Relaxed structures: CdS0.75Te0.25/In0.5Al0.5As on InP(110)

Each layer is strained to the substrate's lattice, and an alloy is one quasirandom cell.

A superlattice of the two layers (Al16As32Cd32In16S24Te8), relaxed in r2SCAN:
128
Lattice="8.3226 0 0 0 11.77 0 0 0 34.0443" pbc="T T T"
Cd 4.167 11.669 0.905
S 6.232 4.265 0.959
Cd 0.004 5.849 0.995
Cd 4.152 5.886 0.975
S 2.091 10.145 1.01
S 6.23 10.109 1.025
Cd 8.314 11.663 0.959
S 2.087 4.333 1.168
Cd 6.255 2.595 2.919
S 0.043 1.217 3.141
S 4.118 1.246 3.059
S 0.022 7.26 3.139
Cd 2.068 2.758 3.187
S 4.142 7.259 3.154
Cd 2.074 8.734 3.174
Cd 6.251 8.677 3.209
Cd 4.17 11.604 5.146
Te 6.262 4.148 5.215
Cd 0.131 5.823 5.189
Cd 4.023 5.77 5.193
S 2.044 10.219 5.248
S 2.053 4.178 5.299
S 6.282 10.207 5.257
Cd 8.316 11.748 5.362
Cd 6.233 9.034 7.523
Cd 2.095 9.056 7.51
Te 4.131 1.232 7.556
S 0.041 1.268 7.576
Cd 1.961 2.967 7.551
Te 0.014 7.234 7.565
Te 4.151 7.215 7.555
Cd 6.376 2.845 7.673
Cd 0.017 11.663 9.735
S 2.059 4.208 9.791
S 6.262 4.226 9.789
S 2.045 10.157 9.791
S 6.279 10.165 9.812
Cd 0.009 5.706 9.894
Cd 4.151 5.668 9.875
Cd 4.15 11.525 9.91
Cd 6.255 2.616 11.739
S 0.035 1.239 11.883
S 4.124 1.276 11.913
Cd 2.06 2.753 11.88
S 4.144 7.245 11.882
S 0.02 7.25 11.893
Cd 2.071 8.73 11.892
Cd 6.255 8.694 11.922
Cd 4.024 5.748 13.929
Te 6.265 4.142 14.044
S 2.054 4.164 13.998
Cd 0.133 5.808 13.953
S 2.05 10.217 13.974
S 6.275 10.204 13.998
Cd 4.169 11.594 13.984
Cd 8.316 11.718 14.09
Te 4.149 7.292 16.238
S 0.052 1.252 16.331
Cd 1.95 3.017 16.29
Te 0.012 7.363 16.255
Cd 2.116 9.183 16.306
Cd 6.207 9.16 16.34
Te 4.142 1.249 16.424
Cd 6.412 2.862 16.515
As 2.049 4.413 18.49
In 8.316 0.059 18.627
As 6.266 4.385 18.589
As 2.174 10.426 18.568
In 4.167 5.895 18.677
In 8.309 5.957 18.688
As 6.148 10.362 18.657
Al 4.168 11.763 18.748
In 2.112 3.017 20.689
As 8.216 7.602 20.69
In 2.11 8.988 20.744
Al 6.213 8.998 20.709
As 4.16 1.394 20.753
As 8.32 1.504 20.809
In 6.206 3.022 20.798
As 4.271 7.478 20.777
As 2.187 4.66 22.736
Al 4.188 0.06 22.816
Al 8.288 0.062 22.787
Al 4.187 6.075 22.799
In 8.284 6.058 22.803
As 6.235 10.408 22.769
As 6.12 4.559 22.925
As 2.079 10.524 22.893
As 8.213 1.593 24.707
As 4.158 7.602 24.729
As 4.272 1.485 24.832
In 2.114 3.013 24.782
Al 6.209 3.013 24.828
As 8.322 7.709 24.834
Al 2.107 9.007 24.824
Al 6.211 8.999 24.814
As 6.24 4.418 26.828
As 2.186 10.425 26.818
Al 4.19 0.064 26.855
In 8.288 0.073 26.861
As 2.078 4.531 26.909
In 4.194 6.056 26.87
In 8.285 6.055 26.866
As 6.128 10.32 26.909
As 4.159 1.361 28.942
In 2.12 3.012 29.035
In 6.206 2.999 29.039
As 8.218 7.618 28.955
In 2.119 9.014 29.044
Al 6.21 9.006 29.017
As 0.005 1.473 29.082
As 4.275 7.492 29.074
Al 4.193 0.069 31.032
Al 8.29 0.081 31.088
As 2.181 4.683 31.068
Al 4.196 6.086 31.082
In 8.282 6.087 31.058
As 6.243 10.413 31.077
As 6.135 4.566 31.159
As 2.08 10.529 31.217
As 4.285 1.555 32.968
As 8.202 1.58 33.022
In 2.094 2.976 33.049
As 4.164 7.572 33.029
Al 6.227 3.034 33.069
As 0 7.635 33.149
Al 2.09 8.934 33.106
Al 6.234 8.932 33.088
